CdAlSbSe (R3m)

This crystal was built from CdGaSbSe (R3m; itself a constructed crystal) by replacing Ga by Al.

Method
The geometry is from HSE06 (VASP, 450 eV cutoff) under symmetry constraints. Values from r2SCAN (VASP) follow a separate relaxation.

Computing times, on virtual CPUs of a shared Intel Xeon server
Method | k-points | One run
HSE06 (VASP) | 5×5×5 | 4.6 min on 8 CPUs
r2SCAN (VASP) | 8×8×8 | 1.8 min on 1 CPU
revTPSS (VASP) | 8×8×8 | 2.3 min on 1 CPU
HLE17 (VASP) | 8×8×8 | 3.3 min on 1 CPU
revM11 (VASP) | 4×4×4 | 6.5 min on 2 CPUs
One run is the wall time to compute the 4-atom cell from scratch, at fixed geometry with those k-points, plus any analysis of its bands, orbitals and charges, which differs between methods. Semilocal runs correct the energies, forces and stresses of HSE06 (VASP) for a coarse k-mesh, and a single run's time leaves them out.

Spin-orbit coupling is left out of the gap, though the crystal holds Sb. A mobility here is the drift mobility that phonons alone allow, with no impurities, defects or alloy disorder; a Hall mobility can be 0.6 to 2 times that. It is from the Boltzmann equation at its own method's geometry, with bands fitted to a separate HSE06 run and spin–orbit coupling added. The phonons and couplings are PBEsol's, as the program for them takes no meta-GGA. The phonons are adjusted to match the speeds of sound and zone-centre vibrations of that method, and PBEsol's permittivity is lowered by a rule tuned to measured ones. In tests with r2SCAN the mobility was 0.7 to 1.2 times the highest measured one for the purest crystals (Si, Ge, GaAs and InP). Across 33 crystals this ratio was typically 1.3, as it was with PBEsol, and between 0.8 and 5 in four cases out of five. A change of under about 10% can be numerical.

Structure
Trigonal, R3m (No. 160, hexagonal axes), with a = 4.352 Å, c = 21.248 Å
Al 3a (0, 0, 0.4951)
Se 3a (0, 0, 0.3809)
Cd 3a (0, 0, 0.0001)
Sb 3a (0, 0, 0.8691)

Stability
At 0 K, PBEsol in the program Quantum ESPRESSO finds no imaginary vibration at the zone centre.

Properties
Property | HSE06 | r2SCAN
Band gap (eV) | 1.23 | 0.88
Formation energy (eV/atom) | −0.549 | −0.539
Volume per atom (Å³) | 29.04 | 29.05
Electron mobility at 300 K (mean over directions), in cm²/(V s) | n/a | 1122

In HSE06 the gap is direct; the valence edge is mainly Sb p; the conduction edge is mainly Cd s and Se s. revM11 typically makes a semiconductor's gap 4.3 eV too wide. The hybrid revM11 in the program VASP disagrees on the band gap, giving 5.35 eV. Local-orbital LDA in the program GPAW disagrees on the band gap, giving 0.29 eV.